Relaxed structures: Fm-3m SrF2(111) on P4/nmm BaHfN2(001)

6 cells of SrF2(111) on 5 of BaHfN2(001), with [10-1] along [100]; the film is strained by +1.0% and −2.8% in the plane and +1.0% along its normal. The learned potential PET-MAD placed the film on the substrate, for up to three pairs of terminations. DFT then relaxed up to 6 Å on each side of the interface, with the rest of the substrate held and the rest of the film rigid, and the same atoms of each slab alone.

The interface (30 Ba, 72 F, 30 Hf, 60 N and 36 Sr atoms), relaxed in r2SCAN+rVV10:
228
Lattice="4.1228 0 0 0 20.6139 0 0 0 57.6" pbc="T T F"
Ba 0.004 2.057 6.806
Ba 0.004 6.18 6.806
Ba 0.004 10.303 6.806
Ba 0.004 14.426 6.806
Ba 0.004 18.548 6.806
N 2.055 4.116 7.154
N 2.055 8.239 7.154
N 2.055 12.362 7.154
N 2.055 16.484 7.154
N 2.055 20.607 7.154
Hf 2.061 4.12 9.118
Hf 2.061 8.243 9.118
Hf 2.061 12.366 9.118
Hf 2.061 16.489 9.118
Hf 2.061 20.611 9.118
N 0 -0.001 9.838
N 2.062 2.059 9.84
N 0 4.122 9.838
N 2.062 6.182 9.84
N 0 8.244 9.838
N 2.062 10.305 9.84
N 0 12.367 9.838
N 2.062 14.428 9.84
N 0 16.49 9.838
N 2.062 18.55 9.84
Hf 0.001 2.061 10.55
Hf 0.001 6.184 10.55
Hf 0.001 10.306 10.55
Hf 0.001 14.429 10.55
Hf 0.001 18.552 10.55
N 0 2.061 12.529
N 0 6.184 12.529
N 0 10.307 12.529
N 0 14.43 12.529
N 0 18.553 12.529
Ba 2.061 0 12.746
Ba 2.061 4.123 12.746
Ba 2.061 8.246 12.746
Ba 2.061 12.368 12.746
Ba 2.061 16.491 12.746
Ba 0 2.061 15.278
Ba 0 6.184 15.278
Ba 0 10.307 15.278
Ba 0 14.43 15.278
Ba 0 18.553 15.278
N 2.061 0 15.495
N 2.061 4.123 15.495
N 2.061 8.246 15.495
N 2.061 12.368 15.495
N 2.061 16.491 15.495
Hf 2.061 0 17.475
Hf 2.061 4.123 17.475
Hf 2.061 8.246 17.475
Hf 2.061 12.368 17.475
Hf 2.061 16.491 17.475
N 0 0 18.19
N 2.061 2.061 18.19
N 0 4.123 18.19
N 2.061 6.184 18.19
N 0 8.246 18.19
N 2.061 10.307 18.19
N 0 12.368 18.19
N 2.061 14.43 18.19
N 0 16.491 18.19
N 2.061 18.553 18.19
Hf 0 2.061 18.904
Hf 0 6.184 18.904
Hf 0 10.307 18.904
Hf 0 14.43 18.904
Hf 0 18.553 18.904
N 0 2.061 20.884
N 0 6.184 20.884
N 0 10.307 20.884
N 0 14.43 20.884
N 0 18.553 20.884
Ba 2.061 0 21.102
Ba 2.061 4.123 21.102
Ba 2.061 8.246 21.102
Ba 2.061 12.368 21.102
Ba 2.061 16.491 21.102
Ba 0 2.061 23.634
Ba 0 6.184 23.634
Ba 0 10.307 23.634
Ba 0 14.43 23.634
Ba 0 18.553 23.634
N 2.061 0 23.851
N 2.061 4.123 23.851
N 2.061 8.246 23.851
N 2.061 12.368 23.851
N 2.061 16.491 23.851
Hf 2.068 4.121 25.826
Hf 2.058 8.251 25.828
Hf 2.062 12.371 25.828
Hf 2.064 16.487 25.826
Hf 2.055 20.608 25.822
N 2.06 2.051 26.541
N 0.012 4.113 26.547
N 2.065 6.18 26.526
N 4.114 8.247 26.547
N 2.059 10.314 26.529
N 0 12.378 26.548
N 0.005 16.492 26.54
N 4.112 20.605 26.534
N 2.065 14.436 26.554
N 2.056 18.549 26.551
Hf 0.009 6.185 27.248
Hf 4.122 2.049 27.25
Hf 4.113 10.315 27.265
Hf 0.012 14.434 27.274
Hf 4.111 18.547 27.259
N 0.02 2.017 29.219
N 0.045 6.174 29.211
N 4.018 10.339 29.224
N 0.09 14.461 29.242
N 4.06 18.546 29.229
Ba 2.223 20.607 29.431
Ba 1.825 4.086 29.465
Ba 2.275 8.204 29.538
Ba 2.074 12.393 29.499
Ba 1.936 16.524 29.453
F 1.111 17.036 32.044
F 2.937 0.023 32.064
F 1.084 3.576 32.102
F 2.869 13.48 32.056
F 2.924 6.964 32.17
F 1.108 10.187 32.243
Sr 0.892 1.199 32.837
Sr 0.856 14.719 32.791
Sr 3.15 18.27 32.783
Sr 3.114 4.641 32.972
Sr 3.126 11.286 32.993
Sr 0.906 7.963 33.067
F 3.013 2.301 33.743
F 3.02 15.913 33.671
F 1.004 19.437 33.677
F 0.981 12.484 33.807
F 1.009 5.68 33.86
F 3.02 9.043 33.908
F 3.058 18.296 35.325
F 0.959 1.135 35.356
F 3.057 4.566 35.435
F 0.959 14.861 35.354
F 0.964 7.986 35.503
F 3.048 11.421 35.455
Sr 3.028 15.984 36.203
Sr 0.988 19.419 36.21
Sr 3.029 2.243 36.251
Sr 0.987 5.681 36.313
Sr 3.03 9.128 36.327
Sr 0.983 12.568 36.267
F 0.977 3.375 37.117
F 3.038 6.811 37.117
F 0.977 10.246 37.117
F 3.038 13.682 37.117
F 0.977 17.118 37.117
F 3.038 20.553 37.117
F 3.039 2.27 38.776
F 0.977 5.706 38.776
F 3.039 9.141 38.776
F 0.977 12.577 38.776
F 3.039 16.013 38.776
F 0.977 19.448 38.776
Sr 0.977 3.396 39.631
Sr 3.038 6.831 39.631
Sr 0.977 10.267 39.631
Sr 3.038 13.703 39.631
Sr 0.977 17.138 39.631
Sr 3.038 20.574 39.631
F 0.977 1.085 40.484
F 3.038 4.52 40.484
F 0.977 7.956 40.484
F 3.038 11.392 40.484
F 0.977 14.827 40.484
F 3.038 18.263 40.484
F 0.977 3.415 42.143
F 3.039 6.851 42.143
F 0.977 10.287 42.143
F 3.039 13.722 42.143
F 0.977 17.158 42.143
F 3.039 20.593 42.143
Sr 0.977 1.105 42.998
Sr 3.038 4.541 42.998
Sr 0.977 7.977 42.998
Sr 3.038 11.412 42.998
Sr 0.977 14.848 42.998
Sr 3.038 18.284 42.998
F 3.038 2.23 43.851
F 0.977 5.666 43.851
F 3.038 9.101 43.851
F 0.977 12.537 43.851
F 3.038 15.973 43.851
F 0.977 19.408 43.851
F 0.977 1.125 45.511
F 3.039 4.56 45.511
F 0.977 7.996 45.511
F 3.039 11.432 45.511
F 0.977 14.867 45.511
F 3.039 18.303 45.511
Sr 3.036 2.249 46.367
Sr 0.975 5.685 46.367
Sr 3.036 9.121 46.367
Sr 0.975 12.556 46.367
Sr 3.036 15.992 46.367
Sr 0.975 19.428 46.367
F 0.978 3.375 47.226
F 3.039 6.81 47.226
F 0.978 10.246 47.226
F 3.039 13.682 47.226
F 0.978 17.117 47.226
F 3.039 20.553 47.226
F 3.041 2.276 48.854
F 0.98 5.712 48.854
F 3.041 9.147 48.854
F 0.98 12.583 48.854
F 3.041 16.018 48.854
F 0.98 19.454 48.854
Sr 0.979 3.402 49.715
Sr 3.04 6.838 49.715
Sr 0.979 10.273 49.715
Sr 3.04 13.709 49.715
Sr 0.979 17.145 49.715
Sr 3.04 20.58 49.715
F 0.981 1.101 50.556
F 3.042 4.537 50.556
F 0.981 7.972 50.556
F 3.042 11.408 50.556
F 0.981 14.844 50.556
F 3.042 18.279 50.556

The strained slab of Fm-3m SrF2(111) alone (72 F and 36 Sr atoms), relaxed in r2SCAN+rVV10:
108
Lattice="4.1228 0 0 0 20.6139 0 0 0 32" pbc="T T F"
F 0.974 3.383 6.758
F 3.035 6.819 6.759
F 0.976 10.256 6.761
F 3.036 13.69 6.759
F 0.974 17.126 6.757
F 3.036 20.563 6.757
Sr 0.971 1.081 7.6
Sr 3.032 4.516 7.599
Sr 0.972 7.953 7.6
Sr 3.03 11.388 7.601
Sr 0.971 14.824 7.6
Sr 3.033 18.26 7.599
F 3.035 2.208 8.46
F 0.973 5.643 8.46
F 3.035 9.078 8.462
F 0.975 12.515 8.462
F 3.034 15.952 8.461
F 0.973 19.385 8.461
F 0.974 1.111 10.088
F 3.035 4.547 10.087
F 0.976 7.983 10.088
F 3.035 11.419 10.088
F 0.974 14.856 10.087
F 3.035 18.29 10.087
Sr 3.033 2.236 10.948
Sr 0.972 5.672 10.947
Sr 3.034 9.107 10.948
Sr 0.972 12.543 10.948
Sr 3.033 15.979 10.947
Sr 0.971 19.414 10.947
F 0.972 3.361 11.803
F 3.034 6.797 11.803
F 0.972 10.232 11.803
F 3.034 13.668 11.803
F 0.972 17.104 11.803
F 3.034 20.539 11.803
F 3.034 2.256 13.462
F 0.973 5.692 13.462
F 3.034 9.127 13.462
F 0.973 12.563 13.462
F 3.034 15.999 13.462
F 0.973 19.434 13.462
Sr 0.972 3.382 14.317
Sr 3.034 6.817 14.317
Sr 0.972 10.253 14.317
Sr 3.034 13.689 14.317
Sr 0.972 17.124 14.317
Sr 3.034 20.56 14.317
F 0.972 1.071 15.171
F 3.034 4.506 15.171
F 0.972 7.942 15.171
F 3.034 11.378 15.171
F 0.972 14.813 15.171
F 3.034 18.249 15.171
F 0.973 3.401 16.83
F 3.034 6.837 16.83
F 0.973 10.273 16.83
F 3.034 13.708 16.83
F 0.973 17.144 16.83
F 3.034 20.579 16.83
Sr 0.972 1.091 17.684
Sr 3.034 4.527 17.684
Sr 0.972 7.963 17.684
Sr 3.034 11.398 17.684
Sr 0.972 14.834 17.684
Sr 3.034 18.27 17.684
F 3.034 2.216 18.538
F 0.972 5.652 18.538
F 3.034 9.087 18.538
F 0.972 12.523 18.538
F 3.034 15.959 18.538
F 0.972 19.394 18.538
F 0.973 1.111 20.197
F 3.034 4.546 20.197
F 0.973 7.982 20.197
F 3.034 11.418 20.197
F 0.973 14.853 20.197
F 3.034 18.289 20.197
Sr 3.031 2.235 21.053
Sr 0.97 5.671 21.053
Sr 3.031 9.107 21.053
Sr 0.97 12.542 21.053
Sr 3.031 15.978 21.053
Sr 0.97 19.414 21.053
F 0.973 3.361 21.913
F 3.034 6.796 21.913
F 0.973 10.232 21.913
F 3.034 13.668 21.913
F 0.973 17.103 21.913
F 3.034 20.539 21.913
F 3.037 2.262 23.54
F 0.975 5.698 23.54
F 3.037 9.133 23.54
F 0.975 12.569 23.54
F 3.037 16.005 23.54
F 0.975 19.44 23.54
Sr 0.974 3.388 24.402
Sr 3.036 6.824 24.402
Sr 0.974 10.259 24.402
Sr 3.036 13.695 24.402
Sr 0.974 17.131 24.402
Sr 3.036 20.566 24.402
F 0.976 1.087 25.243
F 3.037 4.523 25.243
F 0.976 7.958 25.243
F 3.037 11.394 25.243
F 0.976 14.83 25.243
F 3.037 18.265 25.243
